Relaxed structures: I4/mmm TiGa3(112) on Pnma YAlO3(001)

3 cells of TiGa3(112) on 2 of YAlO3(001), with [1-10] along [100]; the film is strained by +0.1% and −3.8% in the plane and +1.2% along its normal. The learned potential PET-MAD placed the film on the substrate, for up to three pairs of terminations. DFT then relaxed up to 6 Å on each side of the interface, with the rest of the substrate held and the rest of the film rigid, and the same atoms of each slab alone.

The interface (28 Al, 54 Ga, 84 O, 18 Ti and 28 Y atoms), relaxed in r2SCAN+rVV10:
212
Lattice="5.3082 0 0 0 14.7174 0 0 0 44.8" pbc="T T F"
O 1.717 0.129 6.956
O 1.718 3.551 6.954
O 1.717 7.488 6.956
O 1.718 10.91 6.954
O 0.017 5.519 7.495
O 0.017 12.878 7.495
Y 2.765 1.843 7.791
Y 2.428 5.521 7.762
Y 2.765 9.202 7.791
Y 2.428 12.88 7.762
Al 0.158 3.725 7.918
Al 0.158 7.313 7.919
Al 0.158 11.084 7.918
Al 0.158 14.672 7.919
O 5.098 1.84 7.988
O 5.098 9.199 7.988
O 3.788 3.954 8.88
O 3.788 7.083 8.882
O 3.788 11.312 8.88
O 3.788 14.441 8.882
O 1.081 3.957 9.471
O 1.083 7.078 9.47
O 1.081 11.316 9.471
O 1.083 14.437 9.47
O 2.512 1.839 10.003
O 2.512 9.198 10.003
Y 5.016 5.519 10.349
Y 5.016 12.877 10.349
Al 2.664 0.001 10.435
Al 2.664 3.677 10.435
Al 2.664 7.36 10.435
Al 2.664 11.036 10.435
Y 0.253 1.839 10.489
Y 0.253 9.198 10.489
O 2.791 5.518 10.861
O 2.791 12.877 10.861
O 4.205 0.337 11.507
O 4.205 3.341 11.507
O 4.205 7.696 11.507
O 4.205 10.7 11.507
O 1.565 0.328 11.978
O 1.565 3.35 11.977
O 1.565 7.687 11.978
O 1.565 10.709 11.977
O 0.111 5.519 12.592
O 0.111 12.878 12.592
Al 0 0 13.022
Y 2.93 1.84 12.961
Al 0 3.679 13.022
Al 0 7.359 13.022
Y 2.93 9.198 12.961
Al 0 11.038 13.022
Y 2.378 5.519 13.083
Y 2.378 12.878 13.083
O 5.197 1.84 13.451
O 5.197 9.198 13.451
O 3.752 4.001 14.088
O 3.752 7.037 14.088
O 3.752 11.36 14.088
O 3.752 14.395 14.088
O 1.098 4.001 14.54
O 1.098 7.037 14.54
O 1.098 11.36 14.54
O 1.098 14.395 14.54
O 2.543 1.84 15.177
O 2.543 9.198 15.177
Y 5.032 5.519 15.545
Y 5.032 12.878 15.545
Al 2.654 0 15.606
Al 2.654 3.679 15.606
Al 2.654 7.359 15.606
Al 2.654 11.038 15.606
Y 0.276 1.84 15.667
Y 0.276 9.198 15.667
O 2.765 5.519 16.035
O 2.765 12.878 16.035
O 4.21 0.322 16.672
O 4.21 3.357 16.672
O 4.21 7.681 16.672
O 4.21 10.716 16.672
O 1.556 0.322 17.124
O 1.556 3.357 17.124
O 1.556 7.681 17.124
O 1.556 10.716 17.124
O 0.111 5.519 17.761
O 0.111 12.878 17.761
Y 2.93 1.84 18.129
Y 2.93 9.198 18.129
Al 0 0 18.19
Al 0 3.679 18.19
Al 0 7.359 18.19
Al 0 11.038 18.19
Y 2.378 5.519 18.251
Y 2.378 12.878 18.251
O 5.197 1.84 18.619
O 5.197 9.198 18.619
O 3.74 3.984 19.243
O 3.731 7.03 19.207
O 3.735 11.375 19.222
O 3.748 14.408 19.265
O 1.091 3.983 19.708
O 1.103 7.043 19.723
O 1.106 11.363 19.733
O 1.094 14.408 19.723
O 2.503 1.834 20.358
O 2.542 9.204 20.36
Y 5.011 5.504 20.66
Y 5.024 12.893 20.706
Al 2.633 0.011 20.804
Y 0.247 1.826 20.824
Al 2.627 3.66 20.78
Al 2.676 7.368 20.77
Al 2.683 11.044 20.794
Y 0.301 9.206 20.853
O 2.751 5.493 21.175
O 2.758 12.906 21.228
O 4.287 7.554 21.666
O 4.307 10.845 21.685
O 4.18 3.33 21.799
O 4.179 0.341 21.851
O 1.487 0.349 22.381
O 1.479 3.345 22.35
O 1.659 7.657 22.402
O 1.667 10.743 22.421
O 0.184 5.516 22.903
O 0.186 12.891 22.979
Al 5.267 7.371 23.174
Al 5.292 11.01 23.209
Al 5.182 3.708 23.304
Y 2.825 1.864 23.428
Y 2.409 5.559 23.373
Al 5.197 14.714 23.367
O 5.162 9.181 23.462
Y 2.441 12.885 23.465
Y 2.905 9.198 23.682
O 5.135 1.874 23.934
O 3.592 3.961 24.204
O 3.88 7.049 24.302
O 3.874 11.296 24.298
O 3.604 14.562 24.344
Ti 4.973 1.669 25.988
Ga 3.552 4.172 26.196
Ga 0.786 4.281 26.162
Ti 4.419 6.772 26.171
Ga 1.714 6.869 26.212
Ga 1.72 11.496 26.199
Ti 4.404 11.464 26.187
Ga 0.759 14.003 26.186
Ga 3.409 13.939 26.341
Ga 2.273 1.906 26.415
Ga 0.486 9.183 26.358
Ga 3.186 9.129 26.615
Ti 2.08 5.307 28.446
Ga 4.743 0.392 28.465
Ga 0.722 2.873 28.489
Ga 4.727 5.346 28.523
Ga 0.736 12.685 28.54
Ti 2.068 0.371 28.552
Ga 3.394 2.817 28.637
Ga 0.724 7.776 28.613
Ga 4.635 10.252 28.643
Ga 3.354 7.749 28.676
Ti 1.99 10.246 28.662
Ga 3.35 12.635 28.656
Ga 0.713 1.528 30.827
Ga 2.031 3.985 30.837
Ti 4.691 3.962 30.827
Ga 3.388 1.5 30.862
Ga 0.693 6.402 30.865
Ga 3.369 6.394 30.871
Ga 2.039 8.884 30.903
Ti 4.699 8.868 30.895
Ga 0.693 11.343 30.868
Ga 3.36 11.337 30.909
Ga 2.043 13.814 30.878
Ti 4.699 13.797 30.85
Ga 0.724 0.174 33.148
Ga 3.358 0.175 33.15
Ti 2.039 2.628 33.148
Ga 0.724 5.08 33.148
Ga 3.358 5.081 33.15
Ti 2.039 7.534 33.148
Ga 0.724 9.986 33.148
Ga 3.358 9.987 33.15
Ti 2.039 12.44 33.148
Ga 4.692 2.631 33.15
Ga 4.692 7.537 33.15
Ga 4.692 12.443 33.15
Ga 2.046 1.344 35.402
Ga 0.701 3.732 35.44
Ga 3.388 3.73 35.445
Ga 2.046 6.25 35.402
Ga 0.701 8.637 35.44
Ga 3.388 8.636 35.445
Ga 2.046 11.156 35.402
Ga 0.701 13.543 35.44
Ga 3.388 13.542 35.445
Ti 4.699 1.258 35.479
Ti 4.699 6.163 35.479
Ti 4.699 11.069 35.479
Ti 2.042 4.865 37.576
Ti 2.042 9.771 37.576
Ti 2.042 14.676 37.576
Ga 3.319 2.348 37.75
Ga 0.771 2.356 37.737
Ga 0.771 7.262 37.737
Ga 3.319 7.254 37.75
Ga 0.771 12.168 37.737
Ga 3.319 12.159 37.75
Ga 4.697 4.675 37.873
Ga 4.697 9.58 37.873
Ga 4.697 14.486 37.873

The strained slab of I4/mmm TiGa3(112) alone (54 Ga and 18 Ti atoms), relaxed in r2SCAN+rVV10:
72
Lattice="5.3082 0 0 0 14.7174 0 0 0 25.6" pbc="T T F"
Ga 1.961 1.845 6.859
Ga 1.961 6.747 6.856
Ga 1.961 11.652 6.856
Ga 3.336 4.2 7.05
Ga 0.584 4.198 7.051
Ga 0.584 9.103 7.051
Ga 3.336 9.105 7.05
Ga 0.584 14.008 7.052
Ga 3.336 14.01 7.051
Ti 4.615 1.72 7.208
Ti 4.615 6.626 7.207
Ti 4.615 11.531 7.207
Ti 1.959 0.393 9.305
Ti 1.959 5.298 9.307
Ti 1.959 10.204 9.308
Ga 4.613 0.31 9.39
Ga 0.644 2.825 9.362
Ga 3.275 2.825 9.361
Ga 4.613 5.217 9.389
Ga 0.644 7.731 9.361
Ga 3.274 7.731 9.36
Ga 4.613 10.122 9.389
Ga 0.644 12.636 9.361
Ga 3.274 12.636 9.36
Ga 1.96 3.966 11.647
Ga 1.96 8.872 11.647
Ga 1.96 13.778 11.646
Ga 0.62 1.502 11.655
Ga 3.299 1.502 11.655
Ti 4.614 3.952 11.687
Ga 0.62 6.408 11.655
Ga 3.299 6.408 11.655
Ti 4.614 8.858 11.687
Ga 0.62 11.314 11.655
Ga 3.299 11.314 11.655
Ti 4.614 13.763 11.688
Ga 0.644 0.158 13.944
Ga 3.278 0.159 13.945
Ti 1.958 2.612 13.944
Ga 4.612 2.615 13.946
Ga 0.644 5.064 13.944
Ga 3.278 5.065 13.945
Ti 1.958 7.518 13.944
Ga 4.612 7.521 13.946
Ga 0.644 9.97 13.944
Ga 3.278 9.971 13.945
Ti 1.958 12.423 13.944
Ga 4.612 12.427 13.946
Ga 1.966 1.328 16.198
Ga 0.621 3.715 16.235
Ga 3.308 3.714 16.241
Ga 1.966 6.234 16.198
Ga 0.621 8.621 16.235
Ga 3.308 8.62 16.241
Ga 1.966 11.139 16.198
Ga 0.621 13.527 16.235
Ga 3.308 13.526 16.241
Ti 4.618 1.241 16.275
Ti 4.618 6.147 16.275
Ti 4.618 11.053 16.275
Ti 1.962 4.849 18.372
Ti 1.962 9.754 18.372
Ti 1.962 14.66 18.372
Ga 0.69 2.34 18.532
Ga 3.239 2.332 18.545
Ga 0.69 7.246 18.532
Ga 3.239 7.237 18.545
Ga 3.239 12.143 18.545
Ga 0.69 12.152 18.532
Ga 4.617 4.658 18.669
Ga 4.617 9.564 18.669
Ga 4.617 14.47 18.669

The interface (28 Al, 54 Ga, 84 O, 18 Ti and 28 Y atoms), relaxed in r2SCAN+rVV10:
212
Lattice="5.3082 0 0 0 14.7174 0 0 0 44.8" pbc="T T F"
O 3.392 0.106 6.853
O 1.704 3.605 6.941
O 3.392 7.465 6.853
O 1.704 10.964 6.941
O 0.145 5.619 7.454
O 0.145 12.978 7.454
Y 2.761 1.975 7.839
Y 2.457 5.644 7.781
Y 2.761 9.334 7.839
Y 2.457 13.003 7.781
Al 0.192 3.791 7.925
Al 4.95 7.308 7.882
Al 0.192 11.149 7.925
Al 4.95 14.667 7.882
O 5.194 1.831 8.047
O 5.194 9.19 8.047
O 3.8 3.99 8.811
O 3.8 11.349 8.811
O 3.868 6.945 9.236
O 3.868 14.304 9.236
O 1.193 7.127 9.267
O 1.193 14.486 9.267
O 1.087 3.94 9.507
O 1.087 11.298 9.507
O 2.57 1.857 10.068
O 2.57 9.215 10.068
Y 5.096 5.529 10.443
Y 5.096 12.888 10.443
Y 0.251 1.824 10.495
Al 2.662 3.687 10.509
Al 2.661 7.352 10.514
Y 0.251 9.183 10.495
Al 2.662 11.046 10.509
Al 2.661 14.711 10.514
O 2.75 5.495 10.956
O 2.75 12.854 10.956
O 4.232 3.365 11.535
O 4.232 10.724 11.535
O 4.185 0.361 11.634
O 4.185 7.72 11.634
O 1.52 0.319 11.979
O 1.568 3.343 12.043
O 1.52 7.678 11.979
O 1.568 10.701 12.043
O 0.111 5.519 12.661
O 0.111 12.878 12.661
Y 2.93 1.84 13.029
Y 2.93 9.198 13.029
Al 0 0 13.09
Al 0 3.679 13.09
Al 0 7.359 13.09
Al 0 11.038 13.09
Y 2.378 5.519 13.151
Y 2.378 12.878 13.151
O 5.197 1.84 13.519
O 5.197 9.198 13.519
O 3.752 4.001 14.156
O 3.752 7.037 14.156
O 3.752 11.36 14.156
O 3.752 14.395 14.156
O 1.098 4.001 14.608
O 1.098 7.037 14.608
O 1.098 11.36 14.608
O 1.098 14.395 14.608
O 2.543 1.84 15.245
O 2.543 9.198 15.245
Y 5.032 5.519 15.613
Y 5.032 12.878 15.613
Al 2.654 0 15.674
Y 0.276 1.84 15.735
Al 2.654 3.679 15.674
Al 2.654 7.359 15.674
Y 0.276 9.198 15.735
Al 2.654 11.038 15.674
O 2.765 5.519 16.104
O 2.765 12.878 16.104
O 4.21 0.322 16.74
O 4.21 3.357 16.74
O 4.21 7.681 16.74
O 4.21 10.716 16.74
O 1.556 0.322 17.192
O 1.556 3.357 17.192
O 1.556 7.681 17.192
O 1.556 10.716 17.192
O 0.111 5.519 17.829
O 0.111 12.878 17.829
Y 2.93 1.84 18.197
Y 2.93 9.198 18.197
Al 0 0 18.258
Al 0 3.679 18.258
Y 2.378 5.519 18.319
Al 0 7.359 18.258
Al 0 11.038 18.258
Y 2.378 12.878 18.319
O 5.197 1.84 18.688
O 5.197 9.198 18.688
O 3.737 3.995 19.312
O 3.738 7.034 19.303
O 3.741 11.385 19.299
O 3.796 14.419 19.413
O 1.121 14.371 19.729
O 1.073 3.961 19.797
O 1.095 7.04 19.781
O 1.102 11.357 19.812
O 2.545 1.842 20.391
O 2.558 9.217 20.42
Y 4.992 5.5 20.744
Al 2.674 7.365 20.843
Y 5.052 12.887 20.802
Al 2.602 0.019 20.871
Y 0.186 1.841 20.869
Al 2.62 3.645 20.858
Y 0.285 9.182 20.922
Al 2.686 11.05 20.858
O 2.719 5.478 21.255
O 2.746 12.904 21.31
O 4.262 7.526 21.834
O 4.303 10.852 21.781
O 4.167 3.312 21.872
O 4.024 0.284 22.242
O 1.376 0.474 22.171
O 1.663 7.696 22.359
O 1.477 3.338 22.473
O 1.668 10.749 22.518
O 0.076 5.491 22.971
O 0.201 12.895 23.083
Al 0.098 7.377 23.273
Al 5.299 10.996 23.304
Al 0.158 0.043 23.431
Al 5.135 3.676 23.378
Y 2.321 5.491 23.462
O 5.109 9.15 23.546
Y 2.75 1.811 23.6
Y 2.584 12.865 23.572
Y 2.858 9.232 23.731
O 5.12 1.849 24.079
O 3.595 3.946 24.309
O 3.927 11.268 24.452
O 1.599 14.648 24.549
O 1.089 7.003 24.755
Ti 5.137 1.857 26.176
Ga 2.695 7.003 26.186
Ga 1.06 4.283 26.343
Ga 3.838 4.4 26.257
Ti 4.781 11.649 26.281
Ti 5.296 6.832 26.371
Ga 1.129 14.183 26.447
Ga 3.856 14.179 26.369
Ga 1.159 9.444 26.454
Ga 2.124 11.851 26.503
Ga 2.526 2.044 26.558
Ga 3.849 9.223 26.696
Ti 2.404 5.495 28.467
Ti 2.434 0.533 28.674
Ga 5.082 0.599 28.665
Ga 1.08 3.026 28.654
Ga 3.738 3.02 28.712
Ga 5.08 5.505 28.672
Ga 1.138 7.989 28.663
Ga 3.799 12.862 28.681
Ga 3.747 7.912 28.803
Ti 2.483 10.418 28.753
Ga 5.127 10.463 28.758
Ga 1.157 12.834 28.822
Ti 5.074 4.135 30.941
Ga 1.105 1.7 30.97
Ga 3.77 1.688 30.978
Ga 2.418 4.191 30.951
Ga 1.098 6.593 30.959
Ga 3.784 6.567 30.993
Ti 5.106 9.042 31
Ga 2.446 9.051 31.009
Ga 1.127 11.488 31.028
Ga 3.78 11.515 30.991
Ga 2.458 13.988 31.006
Ti 5.111 13.963 30.981
Ga 1.127 0.348 33.265
Ga 3.761 0.349 33.266
Ti 2.442 2.802 33.264
Ga 5.095 2.805 33.266
Ga 1.127 5.254 33.265
Ga 3.761 5.255 33.266
Ti 2.442 7.707 33.264
Ga 5.095 7.711 33.266
Ga 1.127 10.16 33.265
Ga 3.761 10.161 33.266
Ti 2.442 12.613 33.264
Ga 5.095 12.617 33.266
Ga 2.449 1.518 35.519
Ga 2.449 6.424 35.519
Ga 2.449 11.329 35.519
Ti 5.102 1.431 35.595
Ga 1.104 3.905 35.556
Ga 3.792 3.904 35.562
Ti 5.102 6.337 35.595
Ga 1.104 8.811 35.556
Ga 3.792 8.81 35.562
Ti 5.102 11.243 35.595
Ga 1.104 13.717 35.556
Ga 3.792 13.716 35.562
Ti 2.445 0.133 37.692
Ti 2.445 5.038 37.692
Ti 2.445 9.944 37.692
Ga 1.174 2.53 37.853
Ga 3.722 2.522 37.866
Ga 1.174 7.436 37.853
Ga 3.722 7.428 37.866
Ga 1.174 12.341 37.853
Ga 3.722 12.333 37.866
Ga 5.1 4.848 37.99
Ga 5.1 9.754 37.99
Ga 5.1 14.66 37.99
